Relaxed structures: amorphous As5Se55S40

A learned potential made each cell by melting and quenching, and DFT then relaxed it at 0 K.

A cell of the glass, with its volume free (As4S40Se55), relaxed in r2SCAN+rVV10:
99
Lattice="14.2648 0 0 0 14.2648 0 0 0 14.2648" pbc="T T T"
Se 2.103 12.653 0.026
Se 14.036 12.877 0.056
S 8.114 4.735 0.298
Se 10.892 6.902 0.551
Se 2.438 10.432 0.709
S 8.809 13.371 0.709
Se 6.642 7.989 0.95
S 9.215 10.063 1.168
Se 10.388 11.967 1.334
S 13.704 8.363 1.566
Se 5.373 11.471 1.777
Se 4.609 4.465 2.074
S 4.484 0.566 2.161
S 3.37 6.367 2.233
Se 5.378 9.251 2.494
S 7.797 13.847 2.457
S 12.945 1.429 2.575
Se 12.816 10.09 2.6
S 11.095 0.728 2.885
Se 2.491 0.267 3.042
S 12.475 4.99 2.992
S 1.104 3.455 3.168
S 7.052 12.129 3.19
Se 0.272 11.556 3.296
S 7.896 5.16 3.729
As 13.297 3.166 4.07
Se 5.768 4.515 4.084
S 2.624 6.303 4.105
S 2.201 2.116 4.24
Se 10.054 8.414 4.171
Se 9.05 3.437 4.421
Se 13.19 6.55 4.41
S 4.062 11.056 4.969
Se 11.052 0.057 5.125
Se 7.971 8.022 5.058
Se 3.966 7.492 5.418
Se 13.668 11.601 5.546
Se 2.665 9.47 5.577
S 13.085 14.002 5.647
Se 11.468 7.304 5.783
Se 7.699 0.251 5.961
S 4.827 2.071 6.216
Se 8.025 10.151 6.226
S 1.355 12.471 6.706
Se 9.271 3.873 6.756
Se 4.933 11.703 6.901
S 6.605 1.904 7.048
S 11.421 4.289 7.014
Se 13.871 9.28 7.194
Se 3.32 0.692 7.365
S 6.199 9.985 7.467
S 11.151 11.469 7.59
Se 8.073 13.026 7.738
Se 0.086 2.379 7.781
As 11.964 2.334 8.023
S 10.219 13.112 8.364
S 0.228 5.852 8.544
Se 10.249 9.726 8.611
S 0.784 12.26 8.581
S 5.786 6.14 8.786
Se 4.015 7.468 8.837
Se 7.642 7.34 8.859
Se 0.919 10.05 8.966
Se 2.988 3.852 9.114
S 4.216 0.38 9.278
Se 8.911 1.542 9.538
As 0.627 3.856 9.606
S 11.893 3.068 10.218
S 14.253 7.017 10.201
S 9.866 3.398 10.27
S 5.908 2.84 10.382
Se 12.046 7.215 10.616
Se 11.609 9.479 10.561
As 3.718 2.23 10.668
S 3.351 7.251 10.915
Se 8.117 8.034 11.052
Se 7.998 10.416 11.14
Se 12.977 0.155 11.266
S 8.277 0.367 11.332
S 6.213 4.357 11.673
S 9.789 13.419 11.901
Se 4.6 8.717 12.031
Se 13.509 12.271 12.116
Se 4.844 12.239 12.349
Se 11.262 0.57 12.802
S 13.65 4.942 12.75
S 5.531 0.026 12.979
Se 6.693 10.946 13.067
Se 1.76 9.094 13.194
Se 7.191 3.203 13.43
Se 10.097 5.216 13.495
S 2.278 4.021 13.557
Se 5.17 7.051 13.711
Se 10.091 8.924 13.744
Se 13.677 8.91 13.706
Se 0.942 2.115 13.815
S 0.993 5.53 13.906
Se 13.171 3.236 14.09
Se 4.13 1.114 14.256

A cell of the glass, with its volume free (As6S40Se55), relaxed in r2SCAN+rVV10:
101
Lattice="14.3038 0 0 0 14.3038 0 0 0 14.3038" pbc="T T T"
Se 10.489 7.528 0.139
Se 6.218 8.835 0.068
S 2.754 0.645 0.196
Se 6.742 2.032 0.505
S 12.27 6.69 1.017
S 12.918 13.628 0.966
Se 10.398 9.753 1.255
Se 4.448 5.721 1.648
Se 14.07 10.347 1.748
Se 5.288 12.825 1.902
Se 1.189 8.493 1.986
S 6.834 8.24 2.072
Se 3.895 10.92 2.061
Se 0.906 2.483 2.174
Se 6.705 6.012 2.229
Se 11.626 5.02 2.319
Se 7.419 11.889 2.319
Se 12.344 0.652 2.606
S 6.634 2.741 2.623
Se 12.052 9.673 2.809
Se 10.142 14.012 2.856
S 2.968 2.231 2.971
Se 1.406 13.296 3.106
Se 8.681 3.045 3.361
Se 3.18 5.462 3.619
Se 0.085 3.323 4.197
Se 10.751 6.088 4.201
S 3.678 10.949 4.219
As 2.526 0.644 4.518
Se 9.388 1.116 4.526
S 7.597 11.834 4.527
As 3.766 7.589 4.572
S 1.763 11.768 4.613
S 8.462 8.642 4.997
S 12.585 6.827 5.185
S 6.932 10.024 5.213
S 0.731 1.627 5.52
Se 12.675 12.758 5.643
S 5.61 3.844 5.725
Se 1.672 7.752 5.719
Se 13.169 10.436 6.025
S 6.257 0.633 6.084
S 10.568 12.735 6.054
S 4.812 1.999 6.209
S 5.227 7.097 6.267
Se 13.13 5.357 6.706
S 9.528 8.497 6.732
S 2.723 4.544 7.044
Se 2.467 9.642 6.959
Se 11.926 1.882 7.22
As 4.854 5.174 7.438
S 8.295 5.173 7.456
Se 0.403 10.454 7.789
S 2.863 14.032 7.842
S 7.944 12.495 7.91
Se 8.285 7.254 8.137
Se 9.751 2.141 8.202
Se 6.801 0.019 8.32
Se 10.121 12.893 8.335
S 12.111 5.964 8.564
As 3.521 12.056 8.713
S 13.309 1.155 8.75
Se 1.638 5.178 8.922
Se 13.027 13.275 8.939
S 9.31 4.136 8.984
Se 13.263 7.829 8.985
S 11.7 9.359 9.247
Se 2.422 1.195 9.426
S 5.422 9.192 9.766
Se 4.441 2.334 9.875
Se 2.977 6.636 10.136
Se 7.518 9.901 10.09
Se 1.849 11.49 10.367
Se 4.992 12.732 10.527
Se 8.121 0.437 10.891
S 5.973 5.183 11.13
Se 12.683 3.382 11.176
Se 12.128 13.294 11.216
Se 11.394 9.685 11.415
S 8.222 8.346 11.521
Se 10.748 2.161 11.603
S 4.529 9.273 11.574
S 3.976 5.467 11.724
Se 5.052 1.54 11.975
S 13.948 6.354 11.955
Se 13.03 11.278 11.963
As 3.664 11.411 11.976
Se 1.625 2.949 12.061
S 12.217 5.391 12.153
Se 8.334 12.925 12.208
S 0.35 1.172 12.612
S 1.801 14.092 12.885
Se 6.855 5.44 13.153
S 8.156 9.315 13.301
Se 6.43 12.613 13.404
As 3.503 2.603 13.555
S 10.627 1.563 13.747
S 7.887 3.56 13.701
Se 1.111 5.89 13.679
Se 11.078 13.723 13.972
S 1.804 7.894 14.234

A cell of the glass, with its volume free (As4S40Se55), relaxed in r2SCAN+rVV10:
99
Lattice="14.2539 0 0 0 14.2539 0 0 0 14.2539" pbc="T T T"
S 11.854 11.142 0.012
S 14.085 13.835 0.107
Se 14.071 7.04 0.17
Se 2.897 8.886 0.197
Se 6.686 12.157 0.19
Se 0.38 4.59 0.444
S 9.87 5.516 0.363
Se 9.057 9.32 0.516
Se 4.761 13.381 0.573
S 1.394 0.751 0.76
S 10.073 11.232 1.009
Se 2.507 4.545 1.164
Se 13.05 9.858 1.367
S 9.937 2.073 1.763
S 6.771 2.359 2.342
Se 5.843 6.401 2.337
Se 3.817 12.076 2.292
Se 11.811 3.019 2.356
S 11.831 6.673 2.548
S 14.14 11.286 2.699
S 5.993 8.558 2.767
Se 1.648 0.506 2.93
Se 4.651 2.693 2.851
S 7.938 5.79 2.875
Se 2.542 7.181 3.072
S 11.811 13.754 3.324
Se 7.874 11.344 3.57
Se 11.181 4.884 3.683
Se 0.814 2.554 3.836
As 7.901 3.701 3.783
S 6.725 13.232 3.786
Se 13.313 7.571 3.949
Se 3.013 9.229 4.227
S 4.78 12.897 4.17
Se 12.848 11.965 4.291
S 3.201 5.77 4.625
S 5.172 8.885 4.601
Se 10.03 13.917 4.564
S 4.983 2.45 5.018
S 11.9 8.625 5.247
Se 13.421 1.722 5.316
S 6.205 4.063 5.316
Se 8.953 10.895 5.632
Se 1.465 5.266 5.879
S 8.349 8.798 6.15
Se 2.363 14.018 6.395
S 10.679 0.518 6.516
Se 10.457 2.712 6.465
S 0.857 7.277 6.67
Se 11.454 7.163 6.889
Se 2.732 11.748 6.878
S 14.18 2.149 7.33
S 6.995 8.718 7.597
S 13.662 12.858 7.651
Se 6.728 14.248 7.7
S 6.271 12.089 7.761
Se 8.613 3.142 7.855
Se 2.412 7.915 8.018
As 0.858 0.268 8.206
Se 4.234 4.605 8.165
Se 11.981 8.465 8.723
Se 4.262 11.807 8.651
Se 10.159 10.036 8.912
S 12.228 13.026 9.08
S 1.027 5.08 9.222
S 2.559 3.664 9.318
Se 5.99 4.487 9.609
Se 8.141 9.134 9.605
S 9.647 2.931 9.827
Se 10.977 4.693 9.777
S 1.672 6.832 9.927
As 7.405 0.473 9.984
S 9.495 6.294 9.989
S 5.028 8.184 10.265
Se 8.616 12.719 10.5
Se 1.816 10.436 10.574
Se 4.153 1.188 10.843
Se 5.945 6.518 11.13
Se 13.177 12.632 11.063
S 5.651 13.857 11.125
Se 13.816 10.374 11.2
Se 12.603 1.522 11.711
Se 0.57 2.29 11.741
As 9.909 7.118 12.092
Se 0.403 4.541 12.233
S 2.757 11.701 12.177
Se 9.993 13.624 12.202
S 8.217 9.875 12.77
S 11.033 5.285 12.854
Se 4.369 5.685 12.884
Se 3.993 2.214 12.96
Se 6.089 10.301 13.017
S 1.482 7.691 13.212
S 5.468 3.84 13.279
Se 8.37 0.518 13.564
S 8.263 6.386 13.606
Se 9.274 2.635 13.913
Se 12.357 0.892 14.004
Se 1.921 10.989 14.059

A cell of the glass, with its volume free (As6S40Se55), relaxed in r2SCAN+rVV10:
101
Lattice="14.3263 0 0 0 14.3263 0 0 0 14.3263" pbc="T T T"
Se 9.309 1.166 0.016
Se 6.059 4.861 0.083
S 6.773 11.543 0.194
Se 4.099 6.151 0.28
S 9.916 3.31 0.606
Se 2.982 11.31 0.649
S 0.797 2.27 0.735
S 11.862 3.304 0.748
S 13.103 11.697 0.729
S 8.318 7.758 0.943
S 4.554 8.124 1.149
As 0.959 7.353 1.196
As 9.986 12.343 1.296
S 13.585 13.46 1.632
S 11.533 10.743 1.671
S 2.478 2.276 1.896
Se 8.042 11.07 1.93
S 13.65 5.958 1.991
S 6.457 0.181 2.256
S 0.606 9.202 2.418
S 12.39 2.649 2.817
Se 7.969 6.442 2.865
S 0.722 13.18 3.044
S 7.235 3.261 3.065
Se 10.381 6.265 3.124
Se 4.721 7.784 3.342
Se 10.246 13.571 3.436
S 7.631 1.344 3.532
S 5.592 13.178 3.523
Se 1.867 2.831 3.947
S 10.732 2.915 3.866
Se 6.868 8.391 3.896
Se 2.172 5.158 4.042
Se 5.396 4.015 4.079
Se 14.296 5.964 4.109
As 1.568 8.784 4.427
Se 3.778 14.035 4.421
Se 2.608 10.993 4.528
S 10.761 4.841 4.716
Se 12.187 8.66 4.783
S 10.782 12.056 4.872
Se 0.073 14.279 4.917
Se 8.7 11.354 5.497
Se 14.018 9.844 5.589
S 4.2 10.583 6.047
Se 4.519 1.05 6.225
S 5.979 4.087 6.214
S 7.196 5.672 6.529
S 9.419 8.002 6.543
S 11.386 7.582 6.601
S 9.356 0.552 6.812
Se 14.063 13.048 6.871
Se 13.506 2.531 7.041
Se 5.957 7.431 7.162
S 14.276 6.043 7.278
Se 9.134 10.072 7.361
S 5.901 14.103 7.388
Se 2.605 3.694 7.576
Se 3.31 9.412 7.617
Se 7.552 1.259 7.722
Se 12.791 4.553 7.986
Se 1.896 13 7.966
Se 10.264 13.398 8.347
Se 1.075 2.116 8.42
Se 1.798 5.723 8.463
Se 9.408 4.108 9.125
Se 2.074 10.998 9.056
Se 8.353 12.644 9.385
Se 6.179 7.503 9.486
Se 3.845 1.539 9.926
Se 11.663 10.661 9.985
S 9.558 6.082 10.151
S 11.548 6.526 10.329
Se 4.381 6.362 10.444
S 13.098 0.552 10.47
S 5.794 4.354 10.524
Se 9.72 2.389 10.675
S 2.814 8.419 10.66
Se 4.401 13.84 10.924
As 7.473 1.584 11.06
Se 13.539 11.464 11.206
Se 13.052 2.475 11.421
Se 5.583 10.854 11.448
Se 10.471 9.375 11.526
Se 8.286 13.689 11.489
Se 4.4 3.105 11.639
Se 1.023 3.156 11.786
Se 12.306 5.575 12.194
Se 12.867 13.43 12.214
S 2.527 13.616 12.198
As 4.015 9.152 12.334
Se 7.38 5.605 12.631
S 9.242 10.89 12.624
As 7.218 9.926 12.989
S 2.246 10.378 13.19
Se 7.205 1.682 13.505
Se 14.052 8.3 13.622
S 12.185 7.149 13.728
S 0.801 3.941 13.821
S 9.083 6.585 13.884
Se 3.07 13.71 14.245

A cell of the glass, with its volume free (As4S40Se55), relaxed in r2SCAN+rVV10:
99
Lattice="14.3582 0 0 0 14.3582 0 0 0 14.3582" pbc="T T T"
S 10.488 9.891 0.129
Se 11.694 8.054 0.253
S 1.391 10.77 0.285
S 5.956 8.907 0.511
S 7.933 3.884 0.578
S 10.057 6.587 0.737
Se 6.073 2.678 1.022
S 0.727 7.438 0.952
S 9.461 2.684 1.109
S 0.209 14.063 1.32
S 14.23 10.647 1.424
Se 13.191 2.981 1.468
Se 0.826 1.813 1.563
S 3.268 11.019 1.631
Se 3.951 0.072 1.764
Se 9.328 12.733 1.814
S 8.872 7.559 2.044
Se 1.726 6.51 2.722
Se 7.185 12.439 2.762
S 2.935 12.528 2.8
Se 10.431 0.039 3.097
Se 5.572 5.099 3.454
Se 11.431 4.889 3.702
Se 12.537 2.83 3.772
S 9.313 4.39 3.914
S 10.775 9.672 4.022
Se 9.786 7.671 4.065
S 7.062 10.708 4.118
As 6.977 1.757 4.326
Se 3.995 9.053 4.276
Se 1.852 8.102 4.419
Se 12.918 9.355 4.367
S 11.784 13.239 4.351
S 6.55 6.77 4.496
Se 5.361 3.405 5.092
Se 5.646 14.219 5.086
Se 2.392 1.42 5.507
S 5.197 7.782 5.643
S 2.39 11.891 5.883
S 7.36 11.442 6.067
Se 8.528 1.678 6.19
As 8.93 4.049 6.196
Se 10.567 12.739 6.184
S 0.594 12.718 6.291
Se 11.66 6.087 6.49
S 13.196 9.916 6.522
Se 4.346 0.826 6.763
Se 0.887 0.485 6.986
Se 11.185 3.855 7.012
Se 8.665 10.02 7.082
Se 3.289 5.557 7.453
Se 3.578 11.321 7.644
S 13.676 8.331 7.689
S 12.024 13.002 7.807
S 2.988 9.16 7.937
S 1.838 4.028 8.069
Se 6.911 8.802 8.267
S 12.095 0.549 8.483
Se 11.809 7.45 8.506
Se 8.363 5.715 8.846
Se 6.982 14.214 8.764
As 0.394 5.377 9.194
Se 6.486 4.346 9.362
Se 4.656 5.803 9.369
S 0.397 11.07 9.436
Se 9.252 2.345 9.653
Se 13.231 3.577 9.699
Se 10.459 0.485 10.081
As 2.741 8.691 10.133
Se 7.067 12.34 10.208
S 5.615 0.812 10.319
S 7.473 8.823 10.325
Se 0.423 13.079 10.291
Se 2.705 13.76 10.484
S 4.288 10.31 10.565
Se 8.857 6.981 10.699
S 0.364 2.361 10.799
S 0.787 9.658 10.858
Se 11.131 10.659 11.048
S 9.95 3.826 11.383
Se 1.446 5.6 11.354
S 6.829 1.089 11.858
Se 7.94 13.413 12.073
Se 2.835 0.539 12.498
S 11.219 2.799 12.485
Se 0.703 3.63 12.52
S 4.074 10.885 12.501
S 12.614 11.08 12.488
Se 4.924 6.527 12.676
Se 9.345 9.861 12.678
Se 11.969 13.112 13.325
Se 6.067 10.613 13.479
Se 14.099 14.017 13.495
Se 4.688 3.166 13.579
Se 10.012 1.38 13.755
S 6.644 7.286 13.832
S 3.864 5.169 14.047
Se 4.354 13.683 14.036
Se 2.145 8.479 14.089

A cell of the glass, with its volume free (As6S40Se55), relaxed in r2SCAN+rVV10:
101
Lattice="14.4583 0 0 0 14.4583 0 0 0 14.4583" pbc="T T T"
Se 12.923 5.337 0.017
S 2.513 14.278 0.043
S 6.747 2.418 0.051
S 12.587 2.185 0.216
Se 4.7 5.538 0.15
S 4.041 0.576 1.135
Se 9.433 4.529 1.209
Se 4.915 11.946 1.245
S 13.63 0.882 1.342
Se 7.477 0.876 1.425
Se 5.542 9.717 1.378
S 0.048 12.017 1.357
S 0.966 8.839 1.768
Se 11.213 13.079 1.845
S 7.711 5.733 1.873
S 13.509 5.916 2.032
Se 9.893 11.139 2.001
S 10.597 7.922 2.165
As 1.655 10.869 2.512
S 4.142 3.589 2.697
As 11.755 9.801 2.745
Se 2.409 7.507 2.772
Se 3.203 1.658 2.961
Se 11.646 6.327 3.225
Se 13.508 1.456 3.486
Se 6.149 3.082 3.65
S 7.2 5.004 3.71
Se 11.162 1.381 3.807
S 6.692 8.064 4.137
Se 7.807 13.216 4.111
S 0.469 10.63 4.448
Se 1.029 4.61 4.618
Se 1.125 6.935 4.707
As 4.081 9.858 4.903
S 6.389 9.896 4.883
S 11.555 9.856 5.036
Se 4.204 13.351 4.978
Se 10.983 3.36 5.055
Se 5.092 6.71 5.234
S 6.212 14.186 5.304
Se 9.474 10.107 5.653
Se 0.773 12.424 5.719
S 2.826 3.944 5.769
Se 9.279 12.473 5.808
Se 13.062 13.414 5.764
S 4.237 8.224 6.511
Se 3.874 11.606 6.539
Se 10.461 6.395 6.597
Se 8.148 3.423 6.765
S 8.488 5.735 7.011
Se 11.335 2.599 7.231
Se 13.674 3.161 7.424
S 12.132 12.316 7.401
Se 13.817 6.798 7.623
Se 6.042 3.181 7.67
S 2.31 3.65 7.727
Se 14.331 9.143 7.733
S 1.523 0.139 8.518
S 5.619 13.374 8.6
Se 11.77 6.598 8.687
Se 1.972 9.161 8.758
Se 7.189 9.872 8.802
Se 2.362 5.561 8.867
Se 6.008 6.513 9.107
Se 12.319 13.656 9.244
Se 7.19 0.278 9.341
Se 9.328 8.874 9.262
S 13.575 2.75 9.598
S 1.626 12.909 9.642
S 6.245 2.248 9.689
As 1.148 1.848 10.095
Se 5.735 8.679 10.124
S 4.868 12.244 10.138
Se 10.123 4.132 10.166
Se 4.307 5.407 10.198
Se 11.392 12.105 10.665
Se 9.315 2.038 10.938
S 1.704 9.544 10.932
S 3.212 13.172 10.932
S 13.111 10.705 11.082
Se 14.059 6.899 11.618
Se 9.584 8.829 11.565
S 11.176 1.209 11.811
S 1.67 7.734 11.85
Se 0.283 0.584 11.925
S 10.445 5.38 11.946
Se 8.731 6.766 12.282
S 2.211 4.332 12.395
S 3.294 2.604 12.569
Se 13.442 10.476 13.197
S 5.22 7.265 13.276
S 12.922 7.322 13.433
As 1.543 1.719 13.686
Se 8.498 3.536 13.741
Se 5.892 12.801 13.744
S 0.639 11.924 13.872
As 10.676 0.935 14.007
Se 4.134 8.961 14.045
S 11.618 13.342 14.129
Se 2.39 5.328 14.398
Se 7.994 13.507 14.456
